Relaxed structures from a DFT study of Si on Ga's site at the threading screw (c-type) dislocation in GaN (P63mc)

They can include metastable forms and reference structures, such as a clean host or a free molecule. Learned potentials proposed many of the starting structures, and made any amorphous part.

The defect in the dipole's cell (Ga335N336Si, net moment 1 μB), relaxed in r2SCAN:
672
Lattice="17.5781 -19.2567 2.5678 20.6375 19.2567 -2.5087 0 0 10.3674" pbc="T T T"
N 15.386 13.272 -1.441
N 20.156 10.534 -1.26
N 23.325 10.557 -1.306
N 24.898 13.333 -1.293
N 18.56 13.286 -1.22
N 21.727 13.318 -1.175
N 20.107 16.08 -0.974
N 23.285 16.096 -1
Ga 13.76 8.676 -0.945
Ga 26.532 8.735 -0.87
Ga 15.354 11.429 -0.839
Ga 15.358 5.933 -0.678
Ga 24.947 5.98 -0.665
Ga 16.954 8.684 -0.707
Ga 23.344 8.722 -0.667
Ga 24.93 11.481 -0.73
Ga 20.151 8.701 -0.611
Ga 18.548 11.437 -0.643
Ga 21.739 11.464 -0.609
Ga 16.94 14.175 -0.611
Ga 18.559 5.949 -0.525
Ga 21.755 5.966 -0.519
Ga 20.127 14.207 -0.485
Ga 23.32 14.224 -0.518
Ga 23.359 3.234 -0.355
Ga 16.972 3.203 -0.342
Ga 20.169 3.215 -0.291
Ga 18.496 16.955 -0.284
N 4.232 3.234 -0.249
Ga 21.69 16.965 -0.239
Ga 12.203 0.459 0.013
Ga 15.399 0.463 -0.018
Ga 18.587 0.465 -0.008
Ga 21.759 0.476 -0.005
N 7.488 3.22 0.054
N 9.261 0.387 0.23
Ga 2.61 2.286 0.233
N 32.629 3.28 0.231
Ga 23.395 -2.273 0.353
Ga 5.817 2.283 0.351
Ga 34.354 2.268 0.442
Ga 13.836 -2.279 0.481
N 9.054 5.935 0.489
Ga 26.565 -2.259 0.556
N 31.23 6.035 0.562
N 10.627 8.687 0.672
Ga 24.986 -5.036 0.751
N 8.949 -3.136 0.78
N 10.741 3.201 0.795
N 29.668 3.304 0.765
N 29.656 8.764 0.775
N 7.434 -5.914 0.928
Ga 12.252 -5.012 0.918
Ga 10.638 -2.238 0.939
Ga 9.049 2.379 0.864
Ga 7.393 5.022 0.865
Ga 31.166 0.411 1.015
Ga 32.876 5.112 0.974
N 12.229 5.928 0.952
N 28.047 6.012 0.961
N 13.802 8.679 1.011
Ga 28.149 -5.042 1.141
N 31.344 -3.206 1.063
Ga 8.991 7.765 1.132
N 26.482 8.755 1.083
N 15.397 11.43 1.115
Ga 10.658 -7.754 1.165
Si 31.215 2.63 1.237
N 16.976 8.672 1.247
N 24.899 11.506 1.224
N 5.81 -3.157 1.314
N 15.385 5.904 1.278
N 24.919 5.957 1.29
N 20.152 8.693 1.342
N 23.323 8.719 1.287
N 18.562 11.449 1.309
N 21.732 11.476 1.344
N 16.98 14.214 1.338
Ga 29.745 -7.82 1.407
Ga 9.067 -4.973 1.372
N 13.812 3.125 1.423
N 26.54 3.185 1.352
Ga 10.588 5.012 1.376
Ga 29.695 5.147 1.418
N 18.569 5.919 1.43
N 21.749 5.938 1.436
N 23.308 14.256 1.436
Ga 7.483 -7.758 1.514
N 34.519 -3.215 1.467
Ga 29.692 -2.291 1.47
Ga 12.172 7.771 1.513
N 20.14 14.233 1.468
Ga 31.328 -5.068 1.616
N 32.852 -0.468 1.641
N 28.219 0.388 1.601
N 16.991 3.154 1.615
N 23.365 3.178 1.604
Ga 28.109 7.846 1.581
Ga 13.766 10.52 1.611
N 7.158 -0.367 1.662
N 20.179 3.169 1.665
Ga 26.522 10.586 1.729
N 18.549 16.996 1.667
N 21.707 17.002 1.714
Ga 5.876 -5.023 1.786
N 0.994 -0.406 1.847
N 4.149 -0.387 1.802
Ga 13.762 5.015 1.849
Ga 26.546 5.069 1.844
Ga 15.358 7.767 1.815
Ga 15.37 13.251 1.793
Ga 7.394 -2.248 1.889
N 36.008 -0.403 1.903
N 29.502 -0.311 1.851
N 15.429 0.389 1.939
N 18.61 0.412 1.948
N 24.997 0.419 1.926
Ga 28.174 2.32 1.872
Ga 24.939 7.815 1.859
Ga 16.958 10.514 1.862
Ga 23.339 10.56 1.923
Ga 24.927 13.328 1.935
N 12.259 0.284 1.968
N 21.799 0.419 1.953
Ga 12.239 2.213 2.042
Ga 18.557 7.778 1.978
Ga 21.752 7.796 1.994
Ga 20.15 10.535 1.969
Ga 18.548 13.275 2.006
Ga 32.882 -2.319 2.066
Ga 16.965 5.03 2.08
Ga 20.164 5.041 2.15
Ga 23.357 5.055 2.082
Ga 21.734 13.3 2.053
Ga 4.24 -2.277 2.183
N 20.228 -2.329 2.246
N 2.601 2.35 2.189
Ga 23.315 16.061 2.226
N 18.576 -16.029 2.262
N 17.034 -2.337 2.272
N 23.432 -2.327 2.312
Ga 8.804 0.342 2.306
Ga 15.397 2.282 2.303
Ga 24.977 2.318 2.27
N 5.795 2.378 2.3
Ga 20.12 16.04 2.253
N 15.32 -16.038 2.35
N 13.85 -2.359 2.433
Ga 18.586 2.293 2.382
Ga 21.781 2.303 2.38
N 34.388 2.354 2.393
N 16.988 -13.294 2.531
N 20.203 -13.292 2.517
N 18.629 -5.07 2.48
N 21.827 -5.069 2.516
N 26.663 -2.336 2.536
N 18.611 -10.552 2.617
N 17.024 -7.806 2.639
N 20.222 -7.811 2.612
N 15.434 -5.074 2.589
Ga 34.342 0.423 2.636
Ga 2.579 0.459 2.585
Ga 5.706 0.472 2.582
N 13.792 -13.262 2.713
N 23.422 -13.3 2.687
N 21.818 -10.555 2.68
N 15.414 -10.538 2.712
N 23.423 -7.81 2.738
N 25.026 -5.058 2.706
Ga 13.857 -0.458 2.747
Ga 17.024 -0.454 2.69
Ga 20.206 -0.449 2.687
Ga 23.396 -0.438 2.702
Ga 26.596 -0.43 2.683
Ga 37.609 0.448 2.657
Ga 16.971 -16.977 2.813
N 13.826 -7.8 2.815
N 8.964 2.268 2.821
N 7.422 5.051 2.818
N 25.021 -10.563 2.901
N 12.243 -5.08 2.87
N 10.686 -2.417 2.899
N 31.185 2.847 2.909
N 32.894 5.174 2.916
N 12.213 -10.507 2.953
N 26.615 -7.806 3.008
Ga 18.633 -3.201 2.969
Ga 21.822 -3.195 2.992
Ga 4.19 3.205 2.975
Ga 18.597 -14.227 3.074
Ga 21.787 -14.227 3.148
N 10.618 -7.752 3.121
N 28.225 -5.041 3.101
Ga 15.458 -3.204 3.066
Ga 25.024 -3.174 3.145
Ga 10.721 -0.531 3.102
N 9.036 7.751 3.09
Ga 15.403 -14.227 3.173
Ga 20.203 -11.472 3.244
Ga 17.042 -5.955 3.206
Ga 20.222 -5.955 3.173
Ga 17.019 -11.472 3.26
Ga 18.623 -8.714 3.261
Ga 21.806 -8.715 3.314
Ga 23.406 -5.951 3.287
N 9.015 -4.979 3.332
Ga 7.372 3.171 3.266
N 10.633 4.96 3.337
Ga 23.387 -11.477 3.394
Ga 13.841 -11.44 3.434
Ga 15.443 -8.706 3.361
N 29.795 -7.812 3.364
Ga 13.866 -5.959 3.395
Ga 12.311 -3.23 3.368
N 29.954 -2.347 3.447
Ga 32.91 3.29 3.396
N 29.596 5.179 3.365
Ga 24.986 -8.721 3.516
N 7.434 -7.736 3.47
N 12.214 7.734 3.47
N 28.059 7.856 3.537
Ga 12.251 -8.676 3.6
Ga 26.58 -5.952 3.566
N 31.418 -5.075 3.57
N 13.804 10.502 3.566
Ga 10.658 -11.406 3.743
Ga 10.662 -5.915 3.741
N 5.844 -4.971 3.744
Ga 28.236 -3.193 3.655
Ga 8.982 5.91 3.713
N 26.488 10.591 3.683
N 15.397 13.266 3.743
Ga 28.161 -8.728 3.838
N 7.428 -2.167 3.847
Ga 30.042 -0.412 3.77
N 28.044 2.293 3.813
N 13.808 4.973 3.807
N 26.484 5.051 3.801
Ga 31.305 5.998 3.781
N 15.391 7.744 3.77
N 24.909 7.805 3.814
N 16.982 10.51 3.814
Ga 9.067 -8.664 3.929
N 18.571 7.761 3.931
N 21.744 7.781 3.946
Ga 10.58 8.678 3.898
N 20.158 10.531 3.921
N 23.324 10.559 3.878
N 24.897 13.339 3.89
Ga 29.764 -5.976 3.983
Ga 9.082 -3.154 3.984
N 32.99 -2.228 4.025
N 12.251 2.173 3.986
Ga 10.569 3.127 3.989
Ga 29.67 3.354 3.986
N 16.985 4.999 4.034
N 23.33 5.028 4.035
Ga 29.707 8.755 4.002
N 18.571 13.28 3.957
N 21.731 13.316 4.008
N 4.249 -2.23 4.138
N 20.162 5.014 4.103
Ga 7.479 -5.913 4.156
N 24.926 2.278 4.224
Ga 12.163 5.915 4.179
Ga 28.092 6.046 4.22
Ga 13.761 8.676 4.239
N 20.123 16.074 4.21
N 23.291 16.096 4.183
Ga 31.4 -3.28 4.316
N 15.401 2.241 4.257
N 18.585 2.258 4.337
N 21.764 2.267 4.335
Ga 26.516 8.761 4.318
Ga 15.359 11.424 4.346
Ga 5.892 -3.168 4.539
N 2.63 0.499 4.538
N 5.84 0.532 4.514
Ga 15.359 5.933 4.505
Ga 24.935 5.987 4.52
Ga 16.955 8.682 4.476
Ga 23.339 8.725 4.518
Ga 18.552 11.433 4.537
Ga 24.925 11.49 4.455
N 17 -0.49 4.645
N 20.194 -0.484 4.642
N 34.461 0.495 4.608
N 37.652 0.493 4.611
Ga 13.756 3.189 4.645
Ga 26.547 3.258 4.586
Ga 20.151 8.7 4.571
Ga 21.739 11.463 4.575
Ga 16.958 14.169 4.556
Ga 34.52 -3.227 4.676
N 13.79 -0.505 4.703
N 23.374 -0.482 4.656
N 26.524 -0.473 4.651
Ga 18.56 5.948 4.659
Ga 21.753 5.965 4.666
Ga 20.133 14.202 4.698
Ga 23.321 14.226 4.665
N 16.977 -16.915 4.767
N 31.282 0.581 4.791
Ga 16.974 3.202 4.842
Ga 23.361 3.231 4.832
N 18.62 -3.224 4.924
N 21.829 -3.225 4.949
Ga 7.501 -0.402 4.9
Ga 28.12 0.55 4.852
N 4.238 3.232 4.933
Ga 20.172 3.213 4.893
Ga 18.519 16.945 4.902
Ga 21.7 16.964 4.942
N 18.6 -14.179 5.028
N 15.408 -3.224 5.022
Ga 32.843 -0.455 5.039
Ga 4.245 -0.448 5.034
N 15.403 -14.179 5.127
N 21.797 -14.173 5.101
N 20.226 -5.966 5.127
N 25.044 -3.223 5.107
Ga 1.036 -0.461 5.069
Ga 36.052 -0.475 5.103
N 10.467 -0.402 5.083
Ga 24.957 0.5 5.134
N 17.011 -11.442 5.214
N 20.211 -11.444 5.197
N 18.619 -8.704 5.215
N 17.021 -5.958 5.16
N 23.433 -5.972 5.243
Ga 12.205 0.46 5.196
Ga 15.402 0.464 5.166
Ga 18.596 0.465 5.175
Ga 21.782 0.474 5.177
N 7.489 3.218 5.237
N 23.413 -11.46 5.348
N 15.42 -8.684 5.314
N 21.822 -8.712 5.268
N 12.176 -3.194 5.331
N 32.84 3.252 5.332
N 13.825 -11.399 5.387
N 13.808 -5.946 5.352
N 9.262 0.386 5.413
Ga 2.619 2.283 5.417
Ga 18.581 -16.058 5.486
N 25.021 -8.734 5.472
N 26.629 -5.981 5.522
Ga 17.026 -2.282 5.501
Ga 20.218 -2.281 5.473
Ga 23.41 -2.272 5.536
Ga 5.819 2.28 5.535
Ga 15.387 -16.071 5.557
N 12.211 -8.672 5.556
N 28.273 -3.21 5.6
Ga 34.458 2.262 5.615
Ga 20.192 -13.303 5.746
N 10.618 -11.411 5.697
N 10.598 -5.914 5.7
Ga 18.628 -5.031 5.709
Ga 21.814 -5.034 5.744
Ga 13.838 -2.277 5.665
Ga 26.599 -2.269 5.749
N 9.053 5.929 5.672
N 31.257 5.988 5.743
Ga 17.014 -13.305 5.757
Ga 18.615 -10.545 5.846
N 28.207 -8.749 5.795
Ga 20.216 -7.79 5.842
Ga 15.441 -5.028 5.819
Ga 23.375 -13.313 5.912
Ga 21.798 -10.551 5.908
Ga 15.445 -10.52 5.945
N 9.026 -8.667 5.884
Ga 17.035 -7.779 5.87
N 29.809 -5.985 5.939
Ga 24.996 -5.034 5.932
Ga 31.271 2.248 5.905
N 29.623 3.249 5.93
N 10.624 8.672 5.854
Ga 13.87 -13.244 5.957
Ga 13.848 -7.771 6.046
Ga 23.4 -7.798 5.966
N 8.95 -3.132 5.963
Ga 9.049 2.377 6.047
N 10.742 3.198 5.979
Ga 7.392 5.018 6.048
N 29.668 8.748 5.959
Ga 24.983 -10.571 6.127
N 7.433 -5.906 6.112
Ga 12.254 -5.008 6.102
Ga 10.64 -2.235 6.123
Ga 32.894 5.039 6.135
N 12.229 5.922 6.136
Ga 12.255 -10.51 6.184
Ga 26.574 -7.809 6.232
N 31.419 -3.212 6.244
N 28.081 5.985 6.173
N 13.803 8.665 6.194
Ga 10.659 -7.746 6.349
Ga 28.162 -5.048 6.315
Ga 8.988 7.757 6.315
N 26.494 8.743 6.273
N 15.403 11.397 6.298
N 16.98 8.658 6.43
N 24.906 11.502 6.41
N 5.812 -3.154 6.498
N 26.551 3.155 6.545
N 15.386 5.898 6.462
N 24.928 5.947 6.475
N 20.159 8.681 6.525
N 23.33 8.713 6.472
N 18.577 11.418 6.489
N 21.738 11.47 6.529
N 17.017 14.129 6.508
Ga 29.751 -7.819 6.591
Ga 9.068 -4.969 6.555
N 34.564 -3.222 6.622
Ga 29.75 -2.296 6.609
N 13.813 3.122 6.607
Ga 10.588 5.008 6.56
Ga 29.733 5.055 6.586
N 18.572 5.913 6.614
N 21.755 5.931 6.62
N 23.313 14.254 6.62
Ga 7.48 -7.749 6.698
Ga 12.171 7.763 6.696
N 20.149 14.223 6.653
Ga 31.345 -5.07 6.812
N 7.161 -0.365 6.846
N 28.316 0.337 6.807
N 16.992 3.151 6.799
N 20.182 3.165 6.849
N 23.37 3.17 6.789
Ga 28.125 7.826 6.769
Ga 13.766 10.504 6.795
Ga 26.529 10.579 6.913
N 18.551 16.979 6.861
N 21.713 17.003 6.897
Ga 5.876 -5.02 6.97
N 1.014 -0.408 7.027
N 4.156 -0.387 6.986
N 32.93 -0.443 7.013
Ga 13.763 5.012 7.033
Ga 26.556 5.049 7.023
Ga 15.36 7.76 6.999
Ga 24.947 7.807 7.042
Ga 16.966 10.497 7.046
Ga 15.382 13.214 6.972
Ga 7.396 -2.246 7.072
N 36.07 -0.42 7.067
N 15.43 0.387 7.122
N 18.612 0.41 7.131
N 21.804 0.415 7.134
N 25.01 0.397 7.096
Ga 28.206 2.294 7.062
Ga 23.346 10.555 7.107
Ga 24.932 13.324 7.119
Ga 32.949 -2.366 7.232
N 29.558 -0.378 7.159
N 12.26 0.282 7.152
Ga 12.239 2.211 7.226
Ga 18.562 7.771 7.162
Ga 21.759 7.789 7.178
Ga 20.162 10.519 7.155
Ga 18.576 13.231 7.193
Ga 21.743 13.294 7.237
Ga 16.967 5.027 7.264
Ga 20.167 5.038 7.334
Ga 23.364 5.048 7.266
N 18.596 -16.028 7.443
Ga 4.244 -2.275 7.366
N 20.226 -2.331 7.429
N 2.605 2.351 7.375
Ga 20.133 16.034 7.438
Ga 23.319 16.06 7.411
N 15.385 -16.028 7.52
N 17.033 -2.338 7.455
N 23.426 -2.335 7.495
Ga 8.806 0.343 7.491
Ga 15.397 2.28 7.487
Ga 24.982 2.3 7.452
N 5.797 2.379 7.485
N 13.85 -2.361 7.617
Ga 18.587 2.291 7.566
Ga 21.782 2.299 7.564
N 34.42 2.344 7.587
N 17 -13.289 7.713
N 20.207 -13.292 7.7
N 18.627 -5.071 7.663
N 21.821 -5.072 7.699
N 26.65 -2.385 7.722
N 18.612 -10.551 7.8
N 17.023 -7.807 7.823
N 20.22 -7.812 7.796
N 15.433 -5.075 7.773
Ga 31.368 0.382 7.818
Ga 34.494 0.434 7.83
Ga 37.644 0.447 7.84
Ga 2.59 0.46 7.769
Ga 5.71 0.473 7.766
N 13.808 -13.267 7.914
N 23.421 -13.305 7.869
N 21.816 -10.558 7.863
N 15.416 -10.539 7.899
N 23.417 -7.819 7.92
N 25.012 -5.078 7.887
Ga 13.858 -0.459 7.931
Ga 17.024 -0.455 7.873
Ga 20.206 -0.451 7.869
Ga 26.583 -0.473 7.882
Ga 23.396 -0.445 7.885
Ga 17.001 -16.979 7.996
N 13.826 -7.803 8
N 8.964 2.269 8.006
N 31.234 2.28 7.969
N 7.421 5.051 8.002
N 25.015 -10.579 8.083
N 12.216 -10.517 8.139
N 12.243 -5.082 8.054
N 10.686 -2.418 8.083
N 32.844 5.045 8.101
N 26.596 -7.849 8.186
Ga 15.457 -3.205 8.25
Ga 18.631 -3.202 8.153
Ga 21.815 -3.199 8.177
Ga 4.191 3.206 8.161
Ga 18.603 -14.227 8.258
Ga 21.788 -14.231 8.331
N 10.62 -7.756 8.306
N 28.177 -5.164 8.267
Ga 25 -3.195 8.332
Ga 10.722 -0.532 8.286
N 9.034 7.75 8.274
Ga 15.421 -14.229 8.355
Ga 17.021 -11.471 8.444
Ga 20.203 -11.474 8.428
Ga 18.621 -8.715 8.445
Ga 17.04 -5.956 8.391
Ga 20.218 -5.957 8.357
Ga 15.442 -8.708 8.547
Ga 21.8 -8.719 8.498
N 29.79 -7.847 8.546
Ga 23.393 -5.961 8.471
N 9.016 -4.981 8.516
N 29.861 -2.684 8.514
Ga 7.373 3.171 8.45
Ga 32.82 3.163 8.526
N 10.632 4.959 8.521
N 29.67 5.005 8.546
Ga 23.382 -11.486 8.578
Ga 13.842 -11.45 8.621
Ga 13.865 -5.962 8.579
Ga 12.311 -3.232 8.552
Ga 24.971 -8.743 8.701
N 7.441 -7.742 8.655
N 12.212 7.733 8.655
N 28.086 7.8 8.722
Ga 12.251 -8.685 8.784
Ga 26.54 -6.011 8.754
N 31.421 -5.155 8.758
Ga 28.141 -3.349 8.817
N 13.799 10.503 8.751
Ga 10.665 -11.443 8.918
Ga 10.663 -5.919 8.925
N 5.848 -4.973 8.928
Ga 8.982 5.91 8.897
N 26.497 10.571 8.868
Ga 28.153 -8.747 9.021
N 7.429 -2.166 9.031
N 28.049 2.248 9.026
N 13.808 4.973 8.991
N 26.492 5.03 8.976
Ga 31.299 5.962 8.973
N 15.39 7.745 8.954
N 24.915 7.796 8.996
N 16.979 10.513 9
Ga 9.072 -8.676 9.111
Ga 29.6 -0.919 9.114
N 18.57 7.763 9.116
N 21.746 7.782 9.131
Ga 10.578 8.677 9.083
Ga 29.752 -6.017 9.164
Ga 9.082 -3.155 9.168
N 33.068 -2.503 9.152
N 12.249 2.172 9.17
Ga 10.568 3.127 9.172
Ga 29.759 3.155 9.164
N 16.985 4.999 9.218
N 23.334 5.029 9.219
Ga 29.712 8.736 9.186
Ga 7.482 -5.918 9.339
N 4.252 -2.229 9.322
N 20.163 5.016 9.287
N 15.399 2.241 9.441
N 24.918 2.273 9.405
Ga 12.162 5.914 9.363
Ga 28.132 5.969 9.377
Ga 31.378 -3.355 9.488
N 18.582 2.258 9.52
N 21.759 2.268 9.519
N 31.324 -0.284 9.604
Ga 5.894 -3.169 9.723
N 2.631 0.501 9.723
N 5.84 0.534 9.699
N 16.994 -0.492 9.828
N 20.179 -0.487 9.824
N 23.333 -0.487 9.838
N 26.401 -0.504 9.835
N 34.485 0.48 9.776
N 37.657 0.491 9.797
Ga 13.755 3.189 9.829
Ga 26.551 3.242 9.76
Ga 34.59 -3.357 9.879
N 13.787 -0.507 9.887
N 16.984 -16.917 9.957
Ga 28.031 0.481 10.013
N 18.614 -3.228 10.108
N 21.818 -3.23 10.133
Ga 33.077 -0.787 10.051
Ga 7.501 -0.402 10.084
N 18.597 -14.179 10.213
N 15.405 -3.227 10.207
Ga 4.246 -0.447 10.22
N 15.4 -14.187 10.312
N 21.796 -14.173 10.285
N 17.016 -5.964 10.345
N 20.222 -5.969 10.311
N 25.02 -3.238 10.292
Ga 1.041 -0.461 10.259
Ga 36.075 -0.476 10.316
N 10.465 -0.403 10.268
Ga 24.901 0.505 10.33
N 17.006 -11.446 10.398
N 20.208 -11.445 10.381
N 18.615 -8.707 10.399
N 23.425 -5.978 10.428
N 23.41 -11.462 10.532
N 15.411 -8.7 10.5
N 21.819 -8.714 10.452
N 13.806 -5.953 10.536
N 12.175 -3.197 10.515
N 13.805 -11.443 10.575
Ga 18.584 -16.056 10.672
N 12.207 -8.688 10.74
N 25.016 -8.738 10.658
N 26.615 -5.99 10.713
Ga 17.022 -2.284 10.685
Ga 20.211 -2.283 10.658
Ga 15.391 -16.068 10.756
N 28.226 -3.226 10.783
Ga 17.008 -13.306 10.943
Ga 20.19 -13.303 10.93
N 10.618 -11.453 10.875
N 10.597 -5.921 10.884
Ga 18.624 -5.035 10.893
Ga 21.809 -5.037 10.929
Ga 18.611 -10.548 11.031
N 28.201 -8.754 10.979
Ga 20.212 -7.793 11.026
Ga 15.438 -5.032 11.003
Ga 13.833 -13.303 11.125
Ga 23.375 -13.313 11.097
Ga 21.795 -10.553 11.093
Ga 15.43 -10.542 11.127
N 9.028 -8.685 11.067
Ga 17.029 -7.788 11.054
N 29.789 -5.991 11.123
Ga 13.843 -7.779 11.23
Ga 23.396 -7.8 11.15
Ga 24.981 -10.572 11.313
Ga 12.247 -10.528 11.365
Ga 26.571 -7.811 11.42
